Relaxed structures from a DFT study of these cases:
- a 2-atom Al cluster on 4H-SiC(0001), with one H on each top Si atom
- a single Al adatom on 4H-SiC(0001), with one H on each top Si atom
- a 3-atom Al cluster on 4H-SiC(0001), with one H on each top Si atom
- a 4-atom Al cluster on 4H-SiC(0001), with one H on each top Si atom
- a 5-atom Al cluster on 4H-SiC(0001), with one H on each top Si atom
- a 6-atom Al cluster on 4H-SiC(0001), with one H on each top Si atom

They can include metastable forms and reference structures, such as a clean host or a free molecule. Learned potentials proposed many of the starting structures, and made any amorphous part.

A slab (AlC48H24Si48, net moment 1 μB), relaxed in r2SCAN+rVV10 with the first 36 atoms held:
121
Lattice="10.6518 0 0 -5.3259 9.2248 0 0 0 29.3" pbc="T T F"
H 0 0 2
H 5.326 0 2
H 2.663 1.537 2
H 7.989 1.537 2
H 0 3.075 2
H 5.326 3.075 2
H -2.663 4.612 2
H 2.663 4.612 2
H 0 6.15 2
H 5.326 6.15 2
H -2.663 7.687 2
H 2.663 7.687 2
C 0 0 3.098
C 5.326 0 3.098
C 2.663 1.537 3.098
C 7.989 1.537 3.098
C 0 3.075 3.098
C 5.326 3.075 3.098
C -2.663 4.612 3.098
C 2.663 4.612 3.098
C 0 6.15 3.098
C 5.326 6.15 3.098
C -2.663 7.687 3.098
C 2.663 7.687 3.098
Si 3.551 0 3.729
Si 8.876 0 3.729
Si 0.888 1.537 3.729
Si 6.214 1.537 3.729
Si -1.775 3.075 3.729
Si 3.551 3.075 3.729
Si 0.888 4.612 3.729
Si 6.214 4.612 3.729
Si -1.775 6.15 3.729
Si 3.551 6.15 3.729
Si -4.438 7.687 3.729
Si 0.888 7.687 3.729
C 3.551 0 5.617
C 8.876 -0.001 5.617
C 0.888 1.537 5.617
C 6.214 1.537 5.617
C -1.775 3.074 5.617
C 3.551 3.075 5.617
C 0.888 4.612 5.617
C 6.214 4.612 5.616
C -1.775 6.149 5.616
C 3.55 6.15 5.617
C -4.438 7.686 5.616
C 0.887 7.687 5.617
Si 2.663 1.537 6.245
Si 7.989 1.536 6.245
Si 0 3.074 6.245
Si 5.325 3.074 6.245
Si -2.663 4.611 6.244
Si 2.663 4.611 6.245
Si -0.001 6.148 6.245
Si 5.325 6.148 6.244
Si -2.663 7.686 6.244
Si 2.662 7.686 6.245
Si -0.001 9.223 6.245
Si 5.326 9.223 6.244
C 2.662 1.537 8.128
C 7.988 1.536 8.129
C -0.001 3.073 8.129
C 5.325 3.073 8.129
C 2.662 4.611 8.129
C 7.988 4.611 8.127
C -0.001 6.148 8.129
C 5.324 6.147 8.126
C -2.663 7.686 8.126
C 2.661 7.686 8.129
C -0.001 9.223 8.13
C 5.326 9.221 8.127
Si 4.437 1.535 8.763
Si 9.764 1.533 8.758
Si 1.774 3.073 8.762
Si 7.1 3.074 8.762
Si -0.89 4.611 8.762
Si 4.437 4.61 8.763
Si 1.774 6.147 8.764
Si 7.099 6.149 8.76
Si -0.889 7.685 8.763
Si 4.437 7.683 8.761
Si -3.55 9.222 8.761
Si 1.774 9.222 8.762
C 7.098 6.152 10.649
C 4.437 1.536 10.656
C 9.766 1.53 10.653
C 1.774 3.073 10.658
C 7.1 3.075 10.654
C -0.891 4.611 10.655
C 4.437 4.61 10.655
C 1.774 6.148 10.656
C -0.888 7.685 10.655
C 4.435 7.683 10.651
C -3.548 9.223 10.651
C 1.774 9.223 10.658
Si 5.323 -0.001 11.272
Si 2.663 1.534 11.273
Si 7.99 1.538 11.252
Si -0.003 3.073 11.253
Si 5.325 3.074 11.273
Si 2.663 4.613 11.272
Si 7.984 4.617 11.273
Si -0.001 6.149 11.273
Si 5.326 6.149 11.271
Si -2.664 7.686 11.271
Si 2.664 7.685 11.274
Si 5.33 9.215 11.272
H 5.327 0 12.763
H 2.663 1.535 12.763
H 8.016 1.538 12.758
H -0.019 3.053 12.758
H 5.331 3.073 12.763
H 2.66 4.61 12.763
H 7.99 4.606 12.764
H -0.003 6.142 12.764
H 5.326 6.149 12.76
H -2.665 7.685 12.761
H 2.662 7.685 12.763
H -5.321 9.216 12.761
Al 9.286 2.32 14.721

A slab (AlC48H24Si48, net moment 1 μB), relaxed in r2SCAN+rVV10 with the first 36 atoms held:
121
Lattice="10.6518 0 0 -5.3259 9.2248 0 0 0 29.3" pbc="T T F"
H 0 0 2
H 5.326 0 2
H 2.663 1.537 2
H 7.989 1.537 2
H 0 3.075 2
H 5.326 3.075 2
H -2.663 4.612 2
H 2.663 4.612 2
H 0 6.15 2
H 5.326 6.15 2
H -2.663 7.687 2
H 2.663 7.687 2
C 0 0 3.098
C 5.326 0 3.098
C 2.663 1.537 3.098
C 7.989 1.537 3.098
C 0 3.075 3.098
C 5.326 3.075 3.098
C -2.663 4.612 3.098
C 2.663 4.612 3.098
C 0 6.15 3.098
C 5.326 6.15 3.098
C -2.663 7.687 3.098
C 2.663 7.687 3.098
Si 3.551 0 3.729
Si 8.876 0 3.729
Si 0.888 1.537 3.729
Si 6.214 1.537 3.729
Si -1.775 3.075 3.729
Si 3.551 3.075 3.729
Si 0.888 4.612 3.729
Si 6.214 4.612 3.729
Si -1.775 6.15 3.729
Si 3.551 6.15 3.729
Si -4.438 7.687 3.729
Si 0.888 7.687 3.729
C 3.551 0 5.617
C 0.887 1.537 5.617
C 6.214 1.537 5.617
C -1.775 3.074 5.617
C 3.55 3.074 5.616
C 0.888 4.612 5.617
C 6.213 4.612 5.616
C -1.776 6.149 5.617
C 3.55 6.149 5.616
C -4.438 7.687 5.617
C 0.888 7.687 5.617
C 3.551 9.224 5.617
Si 2.663 1.536 6.245
Si 7.989 1.535 6.245
Si -0.001 3.073 6.244
Si 5.325 3.073 6.244
Si 2.663 4.611 6.244
Si 7.987 4.611 6.243
Si 0 6.148 6.244
Si 5.325 6.149 6.244
Si -2.663 7.686 6.245
Si 2.662 7.686 6.245
Si 0 9.223 6.245
Si 5.325 9.223 6.245
C 2.662 1.535 8.129
C 7.99 1.535 8.129
C -0.001 3.073 8.129
C 5.324 3.071 8.126
C 2.663 4.61 8.128
C 7.985 4.61 8.126
C -0.001 6.147 8.129
C 5.325 6.149 8.126
C -2.663 7.686 8.129
C 2.662 7.685 8.129
C 0 9.223 8.13
C 5.325 9.223 8.13
Si 4.437 1.535 8.763
Si 9.763 1.535 8.763
Si 1.775 3.072 8.763
Si 7.098 3.07 8.761
Si -0.893 4.609 8.756
Si 4.439 4.609 8.76
Si 1.776 6.146 8.762
Si 7.098 6.149 8.761
Si -0.889 7.685 8.763
Si 4.437 7.684 8.764
Si -3.551 9.222 8.764
Si 1.775 9.222 8.764
C 7.099 3.069 10.649
C 4.442 4.61 10.648
C -0.887 1.536 10.661
C 4.436 1.535 10.656
C 1.775 3.073 10.655
C -0.894 4.61 10.65
C 1.776 6.146 10.656
C 7.099 6.15 10.651
C -0.887 7.684 10.661
C 4.436 7.685 10.656
C -3.551 9.222 10.656
C 1.775 9.222 10.657
Si 0 6.143 11.249
Si 5.327 0 11.274
Si 2.662 1.535 11.274
Si 7.987 1.538 11.274
Si 0 3.078 11.256
Si 5.326 3.074 11.27
Si 2.671 4.609 11.275
Si 7.978 4.61 11.271
Si 5.326 6.147 11.271
Si -2.666 7.683 11.274
Si 2.662 7.686 11.275
Si 5.327 9.221 11.274
H 2.659 1.539 12.765
H 7.985 1.538 12.764
H -0.013 3.112 12.766
H 5.326 3.077 12.76
H 2.665 4.609 12.767
H 7.977 4.609 12.76
H -0.013 6.11 12.767
H 5.325 6.143 12.761
H -2.668 7.685 12.764
H 2.657 7.681 12.766
H -5.324 9.222 12.764
H 0 9.223 12.765
Al 0.032 4.767 14.649

A slab (AlC48H24Si48, net moment 1 μB), relaxed in r2SCAN+rVV10 with the first 36 atoms held:
121
Lattice="10.6518 0 0 -5.3259 9.2248 0 0 0 29.3" pbc="T T F"
H 0 0 2
H 5.326 0 2
H 2.663 1.537 2
H 7.989 1.537 2
H 0 3.075 2
H 5.326 3.075 2
H -2.663 4.612 2
H 2.663 4.612 2
H 0 6.15 2
H 5.326 6.15 2
H -2.663 7.687 2
H 2.663 7.687 2
C 0 0 3.098
C 5.326 0 3.098
C 2.663 1.537 3.098
C 7.989 1.537 3.098
C 0 3.075 3.098
C 5.326 3.075 3.098
C -2.663 4.612 3.098
C 2.663 4.612 3.098
C 0 6.15 3.098
C 5.326 6.15 3.098
C -2.663 7.687 3.098
C 2.663 7.687 3.098
Si 3.551 0 3.729
Si 8.876 0 3.729
Si 0.888 1.537 3.729
Si 6.214 1.537 3.729
Si -1.775 3.075 3.729
Si 3.551 3.075 3.729
Si 0.888 4.612 3.729
Si 6.214 4.612 3.729
Si -1.775 6.15 3.729
Si 3.551 6.15 3.729
Si -4.438 7.687 3.729
Si 0.888 7.687 3.729
C 3.551 -0.001 5.617
C 8.877 0 5.617
C 0.888 1.537 5.617
C 6.214 1.537 5.617
C -1.775 3.075 5.617
C 3.551 3.074 5.617
C 0.888 4.612 5.617
C 6.214 4.612 5.617
C -1.776 6.15 5.617
C 3.551 6.149 5.616
C -4.439 7.687 5.617
C 0.888 7.686 5.616
Si 2.663 1.536 6.244
Si 7.989 1.537 6.245
Si -0.001 3.074 6.245
Si 5.326 3.074 6.244
Si -2.663 4.611 6.245
Si 2.663 4.612 6.244
Si -0.001 6.148 6.244
Si 5.325 6.148 6.245
Si -2.664 7.686 6.245
Si 2.663 7.686 6.244
Si 0 9.223 6.244
Si 5.325 9.223 6.245
C 2.663 1.536 8.129
C 7.988 1.537 8.128
C -0.001 3.073 8.129
C 5.325 3.073 8.129
C 2.663 4.612 8.128
C 7.988 4.611 8.13
C -0.001 6.147 8.127
C 5.325 6.148 8.129
C -2.664 7.686 8.129
C 2.664 7.685 8.126
C 0 9.221 8.127
C 5.325 9.223 8.129
Si 4.439 1.533 8.757
Si 9.763 1.535 8.763
Si 1.774 3.075 8.761
Si 7.1 3.073 8.763
Si -0.888 4.61 8.763
Si 4.437 4.611 8.762
Si 1.773 6.149 8.76
Si 7.1 6.147 8.763
Si -0.889 7.683 8.762
Si 4.437 7.685 8.763
Si -3.552 9.222 8.761
Si 1.777 9.222 8.76
C 1.772 6.151 10.648
C 1.778 9.223 10.649
C 4.44 1.532 10.652
C 9.763 1.536 10.656
C 1.775 3.075 10.655
C 7.098 3.073 10.66
C -0.888 4.61 10.655
C 4.437 4.611 10.655
C 7.1 6.148 10.655
C -0.89 7.683 10.652
C 4.438 7.685 10.655
C -3.552 9.223 10.658
Si 2.665 1.538 11.243
Si 10.649 -0.001 11.272
Si 7.988 1.534 11.272
Si -0.001 3.074 11.273
Si 5.321 3.073 11.26
Si -2.663 4.612 11.273
Si 2.66 4.618 11.275
Si 0 6.149 11.271
Si 5.326 6.148 11.273
Si -2.661 7.684 11.275
Si 2.661 7.686 11.27
Si 0.005 9.215 11.271
H 0 0 12.763
H 2.693 1.526 12.763
H 7.987 1.53 12.763
H 0.005 3.072 12.764
H 5.302 3.053 12.764
H -2.663 4.612 12.763
H 2.662 4.609 12.766
H 0.003 6.149 12.76
H 5.325 6.144 12.764
H -2.664 7.683 12.764
H 2.659 7.685 12.759
H 0.009 9.218 12.761
Al 3.676 2.162 14.658

A slab (AlC48H24Si48, net moment 1 μB), relaxed in r2SCAN+rVV10 with the first 36 atoms held:
121
Lattice="10.6518 0 0 -5.3259 9.2248 0 0 0 29.3" pbc="T T F"
H 0 0 2
H 5.326 0 2
H 2.663 1.537 2
H 7.989 1.537 2
H 0 3.075 2
H 5.326 3.075 2
H -2.663 4.612 2
H 2.663 4.612 2
H 0 6.15 2
H 5.326 6.15 2
H -2.663 7.687 2
H 2.663 7.687 2
C 0 0 3.098
C 5.326 0 3.098
C 2.663 1.537 3.098
C 7.989 1.537 3.098
C 0 3.075 3.098
C 5.326 3.075 3.098
C -2.663 4.612 3.098
C 2.663 4.612 3.098
C 0 6.15 3.098
C 5.326 6.15 3.098
C -2.663 7.687 3.098
C 2.663 7.687 3.098
Si 3.551 0 3.729
Si 8.876 0 3.729
Si 0.888 1.537 3.729
Si 6.214 1.537 3.729
Si -1.775 3.075 3.729
Si 3.551 3.075 3.729
Si 0.888 4.612 3.729
Si 6.214 4.612 3.729
Si -1.775 6.15 3.729
Si 3.551 6.15 3.729
Si -4.438 7.687 3.729
Si 0.888 7.687 3.729
C 3.551 -0.001 5.617
C 8.877 0 5.617
C 0.888 1.537 5.617
C 6.214 1.537 5.617
C -1.775 3.075 5.617
C 3.551 3.074 5.617
C 0.887 4.612 5.617
C 6.213 4.612 5.617
C -1.775 6.149 5.617
C 3.55 6.149 5.617
C -4.438 7.687 5.617
C 0.888 7.687 5.616
Si 2.663 1.536 6.244
Si 7.989 1.536 6.244
Si 0 3.073 6.244
Si 5.325 3.073 6.244
Si 2.662 4.611 6.244
Si 7.988 4.611 6.244
Si 0 6.149 6.243
Si 5.325 6.149 6.244
Si -2.664 7.686 6.244
Si 2.662 7.686 6.244
Si -5.326 9.224 6.244
Si 0 9.223 6.244
C 2.662 1.536 8.128
C 7.988 1.535 8.128
C -0.001 3.073 8.128
C 5.325 3.073 8.128
C 2.662 4.61 8.127
C 7.988 4.611 8.128
C 0 6.149 8.127
C 5.324 6.148 8.127
C -2.664 7.686 8.128
C 2.662 7.686 8.126
C -5.326 9.224 8.128
C -0.001 9.223 8.128
Si 4.437 1.534 8.762
Si 9.764 1.535 8.761
Si 1.774 3.073 8.762
Si 7.099 3.071 8.758
Si -0.886 4.611 8.759
Si 4.436 4.61 8.761
Si 1.776 6.147 8.76
Si 7.098 6.148 8.756
Si -0.888 7.685 8.761
Si 4.436 7.686 8.759
Si -3.552 9.222 8.762
Si 1.774 9.222 8.761
C 1.778 6.148 10.649
C 4.436 7.688 10.649
C 4.437 1.535 10.653
C 9.764 1.536 10.654
C 1.774 3.073 10.654
C 7.1 3.072 10.654
C -0.886 4.611 10.653
C 4.437 4.609 10.652
C 7.097 6.149 10.651
C -0.888 7.684 10.654
C -3.551 9.222 10.657
C 1.774 9.223 10.654
Si -2.664 4.612 11.239
Si 2.663 1.537 11.271
Si 7.989 1.534 11.269
Si 0 3.073 11.271
Si 5.323 3.074 11.273
Si 2.663 4.612 11.27
Si 0.005 6.15 11.273
Si 5.318 6.15 11.27
Si -2.662 7.684 11.262
Si 2.663 7.685 11.268
Si -0.001 9.223 11.271
Si 5.324 9.222 11.27
H 2.664 1.536 12.761
H 7.988 1.54 12.76
H -0.005 3.078 12.762
H 5.326 3.069 12.762
H 2.662 4.612 12.759
H 7.97 4.618 12.755
H -0.004 6.146 12.764
H 5.321 6.154 12.76
H -2.668 7.663 12.761
H 2.664 7.684 12.758
H -0.004 9.222 12.761
H 5.322 9.221 12.76
Al -2.646 5.604 14.755

A slab (AlC48H24Si48, net moment 0.9 μB), relaxed in r2SCAN+rVV10 with the first 36 atoms held:
121
Lattice="10.6518 0 0 -5.3259 9.2248 0 0 0 29.3" pbc="T T F"
H 0 0 2
H 5.326 0 2
H 2.663 1.537 2
H 7.989 1.537 2
H 0 3.075 2
H 5.326 3.075 2
H -2.663 4.612 2
H 2.663 4.612 2
H 0 6.15 2
H 5.326 6.15 2
H -2.663 7.687 2
H 2.663 7.687 2
C 0 0 3.098
C 5.326 0 3.098
C 2.663 1.537 3.098
C 7.989 1.537 3.098
C 0 3.075 3.098
C 5.326 3.075 3.098
C -2.663 4.612 3.098
C 2.663 4.612 3.098
C 0 6.15 3.098
C 5.326 6.15 3.098
C -2.663 7.687 3.098
C 2.663 7.687 3.098
Si 3.551 0 3.729
Si 8.876 0 3.729
Si 0.888 1.537 3.729
Si 6.214 1.537 3.729
Si -1.775 3.075 3.729
Si 3.551 3.075 3.729
Si 0.888 4.612 3.729
Si 6.214 4.612 3.729
Si -1.775 6.15 3.729
Si 3.551 6.15 3.729
Si -4.438 7.687 3.729
Si 0.888 7.687 3.729
C 3.551 0.001 5.617
C 8.877 0 5.617
C 0.888 1.538 5.617
C 6.214 1.538 5.617
C -1.775 3.075 5.617
C 3.551 3.075 5.617
C 0.888 4.613 5.617
C 6.214 4.612 5.617
C -1.774 6.15 5.617
C 3.551 6.15 5.617
C -4.438 7.687 5.616
C 0.888 7.688 5.617
Si 0.002 -0.001 6.244
Si 5.327 0.001 6.246
Si 2.664 1.539 6.245
Si 7.989 1.538 6.244
Si 0.002 3.076 6.244
Si 5.327 3.076 6.245
Si -2.663 4.614 6.244
Si 2.664 4.613 6.246
Si 0.001 6.151 6.245
Si 5.327 6.15 6.245
Si -2.662 7.688 6.245
Si 2.663 7.689 6.245
C 0.002 -0.001 8.128
C 5.327 0.002 8.132
C 2.664 1.54 8.13
C 7.99 1.539 8.13
C 0.001 3.076 8.13
C 5.327 3.076 8.13
C -2.662 4.614 8.129
C 2.664 4.614 8.132
C 5.327 6.15 8.128
C 0.002 6.151 8.13
C -2.66 7.688 8.128
C 2.663 7.689 8.13
Si 1.78 0.001 8.76
Si 7.103 0.001 8.76
Si -0.884 1.536 8.752
Si 4.439 1.539 8.763
Si 1.778 3.076 8.76
Si 7.103 3.078 8.758
Si -0.887 4.615 8.759
Si 4.44 4.614 8.763
Si -3.55 6.153 8.758
Si 1.778 6.152 8.763
Si -0.887 7.689 8.763
Si 4.439 7.686 8.759
C -0.883 1.533 10.649
C 1.78 0 10.652
C 7.104 0.001 10.662
C 4.44 1.538 10.658
C 1.776 3.075 10.662
C 7.103 3.077 10.656
C -0.887 4.614 10.656
C 4.44 4.612 10.658
C -3.55 6.153 10.65
C 1.776 6.151 10.658
C -0.885 7.688 10.658
C 4.439 7.685 10.652
Si 7.994 1.54 11.242
Si -0.003 3.073 11.243
Si 5.325 0 11.274
Si 2.665 1.534 11.274
Si 5.326 3.075 11.273
Si -2.665 4.619 11.271
Si 2.665 4.615 11.274
Si 5.329 6.15 11.271
Si 0.001 6.151 11.273
Si -2.662 7.686 11.271
Si 2.667 7.685 11.274
Si -5.32 9.216 11.267
H -0.002 0.006 12.759
H 5.329 0.002 12.765
H 2.663 1.533 12.765
H 8.027 1.556 12.76
H -0.031 3.051 12.76
H 5.333 3.075 12.765
H -2.66 4.612 12.764
H 2.662 4.613 12.765
H -0.002 6.146 12.765
H 5.33 6.153 12.762
H -2.665 7.686 12.762
H 2.67 7.687 12.765
Al 9.319 2.283 14.56

A slab (AlC48H24Si48, net moment 0.9 μB), relaxed in r2SCAN+rVV10 with the first 36 atoms held:
121
Lattice="10.6518 0 0 -5.3259 9.2248 0 0 0 29.3" pbc="T T F"
H 0 0 2
H 5.326 0 2
H 2.663 1.537 2
H 7.989 1.537 2
H 0 3.075 2
H 5.326 3.075 2
H -2.663 4.612 2
H 2.663 4.612 2
H 0 6.15 2
H 5.326 6.15 2
H -2.663 7.687 2
H 2.663 7.687 2
C 0 0 3.098
C 5.326 0 3.098
C 2.663 1.537 3.098
C 7.989 1.537 3.098
C 0 3.075 3.098
C 5.326 3.075 3.098
C -2.663 4.612 3.098
C 2.663 4.612 3.098
C 0 6.15 3.098
C 5.326 6.15 3.098
C -2.663 7.687 3.098
C 2.663 7.687 3.098
Si 3.551 0 3.729
Si 8.876 0 3.729
Si 0.888 1.537 3.729
Si 6.214 1.537 3.729
Si -1.775 3.075 3.729
Si 3.551 3.075 3.729
Si 0.888 4.612 3.729
Si 6.214 4.612 3.729
Si -1.775 6.15 3.729
Si 3.551 6.15 3.729
Si -4.438 7.687 3.729
Si 0.888 7.687 3.729
C 3.552 0 5.617
C 8.877 0 5.617
C 0.888 1.537 5.617
C 6.215 1.537 5.617
C -1.775 3.075 5.617
C 3.551 3.074 5.617
C 0.888 4.612 5.617
C 6.213 4.612 5.616
C -1.775 6.15 5.617
C 3.551 6.15 5.617
C -4.437 7.688 5.617
C 0.888 7.687 5.617
Si 0.001 0 6.246
Si 5.327 0 6.246
Si 2.663 1.538 6.245
Si 7.99 1.537 6.245
Si 0.001 3.074 6.244
Si 5.326 3.075 6.244
Si 2.664 4.612 6.244
Si 7.987 4.613 6.243
Si 0.001 6.151 6.244
Si 5.326 6.15 6.244
Si -2.662 7.688 6.245
Si 2.663 7.688 6.245
C 0.001 0.001 8.132
C 5.327 0 8.131
C 2.663 1.537 8.13
C 7.991 1.538 8.13
C 0.001 3.076 8.129
C 5.325 3.074 8.127
C 2.664 4.613 8.128
C 7.986 4.613 8.126
C 0 6.15 8.129
C 5.325 6.151 8.127
C -2.661 7.688 8.13
C 2.663 7.688 8.13
Si 1.776 0 8.763
Si 7.102 0.002 8.763
Si -0.887 1.538 8.761
Si 4.439 1.538 8.763
Si 1.777 3.076 8.759
Si 7.099 3.074 8.759
Si -0.892 4.613 8.752
Si 4.44 4.613 8.758
Si 1.778 6.15 8.759
Si -3.553 6.152 8.759
Si -0.888 7.689 8.761
Si 4.439 7.688 8.763
C -0.895 4.613 10.647
C 4.441 4.613 10.649
C 1.776 0 10.658
C 7.102 0.001 10.658
C -0.887 1.54 10.664
C 4.437 1.538 10.658
C 1.776 3.077 10.656
C 7.099 3.073 10.651
C 1.776 6.149 10.656
C -3.553 6.153 10.652
C -0.887 7.687 10.663
C 4.437 7.688 10.658
Si 0.001 3.082 11.245
Si 0 6.144 11.241
Si 5.328 0.003 11.274
Si 2.663 1.537 11.274
Si 7.986 1.54 11.274
Si 5.325 3.077 11.271
Si 2.671 4.613 11.272
Si 7.978 4.613 11.267
Si 5.325 6.149 11.271
Si -2.666 7.686 11.274
Si 2.663 7.688 11.274
Si -5.324 9.223 11.274
H 0.002 0.001 12.765
H 5.328 -0.001 12.766
H 2.658 1.543 12.765
H 7.984 1.54 12.765
H -0.008 3.133 12.762
H 5.326 3.079 12.761
H -2.663 4.612 12.759
H 2.663 4.613 12.764
H -0.01 6.095 12.762
H 5.326 6.147 12.761
H -2.667 7.686 12.765
H 2.658 7.682 12.765
Al -0.001 4.677 14.519

A slab (AlC48H24Si48, net moment 0.9 μB), relaxed in r2SCAN+rVV10 with the first 36 atoms held:
121
Lattice="10.6518 0 0 -5.3259 9.2248 0 0 0 29.3" pbc="T T F"
H 0 0 2
H 5.326 0 2
H 2.663 1.537 2
H 7.989 1.537 2
H 0 3.075 2
H 5.326 3.075 2
H -2.663 4.612 2
H 2.663 4.612 2
H 0 6.15 2
H 5.326 6.15 2
H -2.663 7.687 2
H 2.663 7.687 2
C 0 0 3.098
C 5.326 0 3.098
C 2.663 1.537 3.098
C 7.989 1.537 3.098
C 0 3.075 3.098
C 5.326 3.075 3.098
C -2.663 4.612 3.098
C 2.663 4.612 3.098
C 0 6.15 3.098
C 5.326 6.15 3.098
C -2.663 7.687 3.098
C 2.663 7.687 3.098
Si 3.551 0 3.729
Si 8.876 0 3.729
Si 0.888 1.537 3.729
Si 6.214 1.537 3.729
Si -1.775 3.075 3.729
Si 3.551 3.075 3.729
Si 0.888 4.612 3.729
Si 6.214 4.612 3.729
Si -1.775 6.15 3.729
Si 3.551 6.15 3.729
Si -4.438 7.687 3.729
Si 0.888 7.687 3.729
C 3.551 0 5.617
C 8.877 0.001 5.617
C 0.888 1.537 5.617
C 6.214 1.537 5.617
C -1.775 3.075 5.617
C 3.551 3.075 5.617
C 0.888 4.612 5.617
C 6.214 4.612 5.617
C 3.551 6.15 5.617
C -1.776 6.15 5.617
C -4.439 7.688 5.617
C 0.888 7.686 5.616
Si 0 0 6.246
Si 2.663 1.537 6.244
Si 7.989 1.538 6.245
Si 0 3.075 6.245
Si 5.327 3.075 6.244
Si -2.663 4.613 6.246
Si 2.663 4.613 6.244
Si 0 6.149 6.244
Si 5.327 6.15 6.245
Si -2.663 7.688 6.245
Si 2.664 7.687 6.244
Si 0.001 9.223 6.243
C 0.001 0 8.132
C 2.663 1.538 8.129
C 7.989 1.539 8.13
C 0 3.074 8.13
C 5.326 3.075 8.129
C -2.663 4.613 8.132
C 2.663 4.613 8.128
C 0 6.148 8.127
C 5.327 6.15 8.13
C -2.663 7.688 8.13
C 2.665 7.687 8.127
C 0.002 9.222 8.126
Si 1.776 -0.001 8.761
Si 7.105 -0.001 8.759
Si -0.888 1.538 8.763
Si 4.441 1.534 8.751
Si 1.775 3.077 8.758
Si 7.102 3.075 8.762
Si -0.887 4.612 8.763
Si 4.437 4.614 8.759
Si -3.55 6.151 8.763
Si 1.775 6.151 8.758
Si -0.888 7.685 8.759
Si 4.439 7.687 8.763
C 4.443 1.53 10.646
C 1.775 6.152 10.649
C 1.777 0.002 10.664
C 7.106 -0.001 10.651
C -0.888 1.538 10.658
C 1.777 3.076 10.656
C 7.1 3.075 10.665
C -0.887 4.611 10.658
C 4.438 4.613 10.656
C -3.55 6.151 10.658
C -0.888 7.684 10.651
C 4.44 7.687 10.658
Si 2.67 1.541 11.241
Si 5.32 3.071 11.244
Si 10.65 0 11.275
Si 7.989 1.533 11.274
Si 0 3.074 11.274
Si -2.661 4.615 11.275
Si 2.66 4.619 11.272
Si 0.002 6.149 11.271
Si 5.327 6.15 11.274
Si -2.658 7.685 11.275
Si 2.663 7.686 11.271
Si 0.006 9.215 11.266
H 0 0.002 12.766
H 5.326 0.001 12.759
H 7.99 1.531 12.765
H 2.723 1.559 12.764
H 5.277 3.036 12.763
H 0.008 3.073 12.765
H -2.663 4.614 12.766
H 2.663 4.612 12.764
H 5.325 6.143 12.765
H 0.004 6.152 12.761
H -2.657 7.684 12.766
H 2.66 7.685 12.761
Al 3.93 2.27 14.507

A slab (AlC48H24Si48, net moment 0.7 μB), relaxed in PBEsol with the first 36 atoms held:
121
Lattice="10.6518 0 0 -5.3259 9.2248 0 0 0 29.3" pbc="T T F"
H 0 0 2
H 5.326 0 2
H 2.663 1.537 2
H 7.989 1.537 2
H 0 3.075 2
H 5.326 3.075 2
H -2.663 4.612 2
H 2.663 4.612 2
H 0 6.15 2
H 5.326 6.15 2
H -2.663 7.687 2
H 2.663 7.687 2
C 0 0 3.098
C 5.326 0 3.098
C 2.663 1.537 3.098
C 7.989 1.537 3.098
C 0 3.075 3.098
C 5.326 3.075 3.098
C -2.663 4.612 3.098
C 2.663 4.612 3.098
C 0 6.15 3.098
C 5.326 6.15 3.098
C -2.663 7.687 3.098
C 2.663 7.687 3.098
Si 3.551 0 3.729
Si 8.876 0 3.729
Si 0.888 1.537 3.729
Si 6.214 1.537 3.729
Si -1.775 3.075 3.729
Si 3.551 3.075 3.729
Si 0.888 4.612 3.729
Si 6.214 4.612 3.729
Si -1.775 6.15 3.729
Si 3.551 6.15 3.729
Si -4.438 7.687 3.729
Si 0.888 7.687 3.729
C 3.552 0 5.618
C 8.878 0 5.618
C 0.888 1.536 5.617
C 6.213 1.537 5.618
C -1.775 3.075 5.618
C 3.552 3.074 5.618
C 0.888 4.612 5.618
C 6.212 4.612 5.617
C -1.775 6.15 5.618
C 3.552 6.15 5.618
C -4.438 7.687 5.618
C 0.888 7.688 5.617
Si 0.002 0 6.246
Si 5.328 -0.001 6.246
Si 2.662 1.537 6.245
Si 7.988 1.537 6.246
Si 0.002 3.073 6.241
Si 5.327 3.075 6.246
Si 2.663 4.612 6.244
Si 7.985 4.612 6.242
Si 5.328 6.149 6.246
Si 0.002 6.151 6.241
Si -2.664 7.687 6.246
Si 2.662 7.688 6.245
C 0 -0.001 8.135
C 5.326 0 8.135
C 2.664 1.536 8.132
C 7.989 1.538 8.133
C 0 3.073 8.13
C 5.324 3.074 8.134
C 2.665 4.612 8.13
C 7.983 4.612 8.128
C 5.324 6.15 8.134
C 0 6.151 8.13
C -2.663 7.687 8.133
C 2.664 7.689 8.132
Si 1.78 3.075 8.748
Si -0.895 4.612 8.738
Si 1.78 6.15 8.748
Si 7.102 0.001 8.759
Si 4.436 1.537 8.765
Si 9.76 1.535 8.757
Si 7.1 3.073 8.757
Si 4.436 4.612 8.762
Si -3.552 6.152 8.757
Si -0.892 7.69 8.757
Si 4.436 7.687 8.765
Si -3.549 9.223 8.759
C -0.899 4.612 10.639
C 1.773 -0.001 10.658
C 7.099 0 10.658
C 4.435 1.537 10.663
C 9.76 1.534 10.666
C 1.777 3.074 10.652
C 7.096 3.072 10.658
C 4.435 4.612 10.663
C 1.777 6.151 10.652
C 7.096 6.152 10.658
C -0.891 7.69 10.666
C 4.436 7.687 10.663
Si -0.001 3.078 11.208
Si -0.001 6.146 11.208
Si 5.327 0.004 11.276
Si 2.661 1.534 11.272
Si 7.981 1.538 11.274
Si 5.322 3.075 11.278
Si 2.66 4.612 11.268
Si 7.978 4.612 11.26
Si 5.322 6.149 11.277
Si -2.671 7.687 11.274
Si 2.662 7.69 11.272
Si 5.327 9.22 11.277
H 0.002 0.002 12.782
H 2.651 1.547 12.778
H 7.984 1.538 12.779
H -0.009 3.145 12.758
H 5.325 3.074 12.782
H -2.613 4.612 12.776
H 2.6 4.612 12.782
H -0.01 6.08 12.759
H 5.325 6.15 12.782
H -2.668 7.686 12.779
H 2.651 7.678 12.778
H 0.002 9.222 12.782
Al -0.093 4.612 14.258
